Relaxed structures from a DFT study of the aqueous cleavage of the Si-O bond of Si(OSiH3)2(CH3)-OSiH3 (a cluster model of a low-k organosilicate) by water (helped by H3PO4); 3 further explicit waters

They can include metastable forms and fragments. Learned potentials proposed many of the starting structures.

The reactants' complex (1 C, 23 H, 11 O, 1 P and 4 Si atoms, singlet), relaxed in B3LYP-D4 in a continuum of water:
40
pbc="F F F"
C -0.809 -3.091 1.861
Si -0.529 -1.462 1.061
O 0.602 -1.576 -0.143
Si 1.98 -2.464 -0.452
O -1.885 -0.887 0.338
Si -2.989 -1.331 -0.821
O -0.01 -0.335 2.104
Si -0.238 0.608 3.436
O -1.891 2.028 0.635
O 0.622 2.005 -0.507
P 0.552 1.639 -1.955
O 1.912 1.757 -2.711
O -0.005 0.167 -2.148
O -0.387 2.523 -2.827
O 3.968 0.88 -1.463
O 2.763 1.116 0.947
O -2.716 2.868 -1.814
H -1.161 -3.832 1.126
H -1.569 -2.999 2.653
H 0.119 -3.47 2.319
H 2.524 -1.969 -1.733
H 2.954 -2.256 0.644
H 1.627 -3.898 -0.551
H -2.325 -2.175 -1.842
H -3.517 -0.094 -1.433
H -4.085 -2.092 -0.179
H 0.471 -0.011 4.581
H 0.324 1.949 3.17
H -1.683 0.711 3.745
H -0.954 2.078 0.333
H -2.067 1.071 0.651
H -2.543 2.595 -0.872
H 2.741 1.379 -2.229
H 0.24 -0.467 -1.427
H 4.18 -0.036 -1.703
H 3.636 0.847 -0.527
H -1.333 2.68 -2.449
H 1.931 1.417 0.509
H 2.512 0.324 1.444
H -2.96 3.806 -1.772

The products' complex (1 C, 23 H, 11 O, 1 P and 4 Si atoms, singlet), relaxed in B3LYP-D4 in a continuum of water:
40
pbc="F F F"
C -3.503 1.445 -0.012
Si -1.775 1.363 0.601
O -1.434 2.502 1.72
Si -1.435 3.042 3.273
O -0.712 1.628 -0.636
Si 0.628 2.572 -0.91
O 1.035 -0.388 1.95
Si 1.85 0.47 3.109
O 3.242 -4.416 -3.281
O 2.042 -0.546 -0.438
P 1.859 -1.688 -1.377
O 1.309 -1.259 -2.784
O 3.221 -2.394 -1.661
O 0.922 -2.821 -0.812
O -1.505 -0.136 1.224
O -1.105 -0.365 -2.657
O -1.594 -2.167 -0.585
H -3.712 2.435 -0.446
H -4.215 1.266 0.808
H -3.672 0.683 -0.79
H -1.119 1.925 4.196
H -2.77 3.595 3.606
H -0.41 4.102 3.397
H 0.203 3.986 -1.047
H 1.237 2.11 -2.174
H 1.588 2.458 0.209
H 1.321 0.034 4.421
H 3.306 0.195 3.022
H 1.626 1.929 2.954
H 3.124 -4.139 -4.204
H 2.5 -5.018 -3.107
H 1.44 -0.46 1.03
H 0.358 -0.873 -2.778
H 3.206 -3.182 -2.303
H -0.585 -0.294 1.577
H -1.673 -1.499 0.142
H -1.472 -1.059 -2.064
H -1.025 0.416 -2.071
H -2.244 -2.862 -0.4
H -0.059 -2.591 -0.702

An intermediate (1 C, 23 H, 11 O, 1 P and 4 Si atoms, singlet), relaxed in B3LYP-D4 in a continuum of water:
40
pbc="F F F"
C 0.776 1.232 1.444
Si -0.359 0.766 0.057
O -1.451 1.833 -0.541
Si -2.924 2.514 -0.251
O -0.186 -0.629 -0.836
Si -0.161 -0.947 -2.47
O 0.919 1.599 -1.21
Si 0.696 3.055 -2.024
O -3.207 -1.589 -0.217
O 1.773 -1.996 2.549
P 1.997 -2.587 1.187
O 2.522 -4.087 1.44
O 0.585 -2.872 0.476
O 2.913 -1.865 0.241
O 3.151 0.442 -1.053
O -1.598 -0.053 1.151
O -0.749 -1.392 3.156
H 0.964 2.315 1.394
H 0.368 0.989 2.433
H 1.745 0.726 1.33
H -3.999 1.511 -0.432
H -2.976 3.054 1.129
H -3.094 3.613 -1.227
H -1.019 0.025 -3.183
H 1.221 -0.884 -2.99
H -0.693 -2.318 -2.635
H 0.334 4.118 -1.064
H -0.345 2.897 -3.058
H 2.003 3.357 -2.652
H -4.072 -1.762 0.188
H 3.031 -0.41 -0.541
H -2.807 -2.466 -0.336
H 2.809 -4.546 0.632
H 0.216 -2.067 0.036
H 1.869 1.164 -1.164
H 3.783 0.967 -0.538
H -1.254 -0.57 1.973
H -2.251 -0.658 0.672
H -0.738 -0.859 3.966
H 0.207 -1.621 2.971
